Relaxed crystal structures

InGaSe2 (R3m), relaxed in HSE06+D3:
{"group": "R3m", "cell": {"a": 3.849, "c": 24.178}, "sites": [["Ga", "3a", 0, 0, 0], ["In", "3a", 0, 0, 0.1075], ["Se", "3a", 0, 0, 0.2878], ["Se", "3a", 0, 0, 0.4963]]}

In2Se3 (R-3m), relaxed in HSE06+D3:
{"group": "R-3m", "cell": {"a": 3.918, "c": 27.228}, "sites": [["Se", "3a", 0, 0, 0], ["In", "6c", 0, 0, 0.4007], ["Se", "6c", 0, 0, 0.2175]]}

InGaSeS (R3m), relaxed in HSE06+D3:
{"group": "R3m", "cell": {"a": 3.779, "c": 23.741}, "sites": [["Ga", "3a", 0, 0, 0], ["In", "3a", 0, 0, 0.1097], ["Se", "3a", 0, 0, 0.2858], ["S", "3a", 0, 0, 0.4937]]}

InSe (C2/m), relaxed in HSE06+D3:
{"group": "C2/m", "cell": {"a": 11.729, "b": 4.066, "c": 4.47, "beta": 110.88}, "sites": [["In", "4i", 0.114, 0, 0.9751], ["Se", "4i", 0.3453, 0, 0.3639]]}

InGaSe2 (R3m), relaxed in r2SCAN:
{"group": "R3m", "cell": {"a": 3.9, "c": 25.584}, "sites": [["Ga", "3a", 0, 0, 0], ["In", "3a", 0, 0, 0.1025], ["Se", "3a", 0, 0, 0.2902], ["Se", "3a", 0, 0, 0.4882]]}

InGaSe2 (P-6m2), relaxed in HSE06+D3:
{"group": "P-6m2", "cell": {"a": 3.852, "c": 16.071}, "sites": [["In", "2g", 0, 0, 0.0857], ["Se", "2h", "1/3", "2/3", 0.1689], ["Ga", "2h", "1/3", "2/3", 0.4243], ["Se", "2i", "2/3", "1/3", 0.356]]}

MgIn4Se6 (P-3m1), relaxed in HSE06+D3:
{"group": "P-3m1", "cell": {"a": 4.015, "c": 21.094}, "sites": [["Mg", "1a", 0, 0, 0], ["Se", "2d", "1/3", "2/3", 0.0633], ["In", "2d", "1/3", "2/3", 0.1808], ["Se", "2d", "1/3", "2/3", 0.7616], ["Se", "2d", "1/3", "2/3", 0.3757], ["In", "2c", 0, 0, 0.4345]]}

InSiSe (R-3m), relaxed in r2SCAN:
{"group": "R-3m", "cell": {"a": 3.96, "c": 35.994}, "sites": [["Si", "6c", 0, 0, 0.3436], ["In", "6c", 0, 0, 0.4157], ["Se", "6c", 0, 0, 0.1184]]}

In2GeSiSe2 (R3m), relaxed in HSE06+D3:
{"group": "R3m", "cell": {"a": 3.947, "c": 34.189}, "sites": [["Ge", "3a", 0, 0, 0.3444], ["In", "3a", 0, 0, 0.4205], ["Se", "3a", 0, 0, 0.1243], ["Si", "3a", 0, 0, 0.655], ["In", "3a", 0, 0, 0.5801], ["Se", "3a", 0, 0, 0.8762]]}
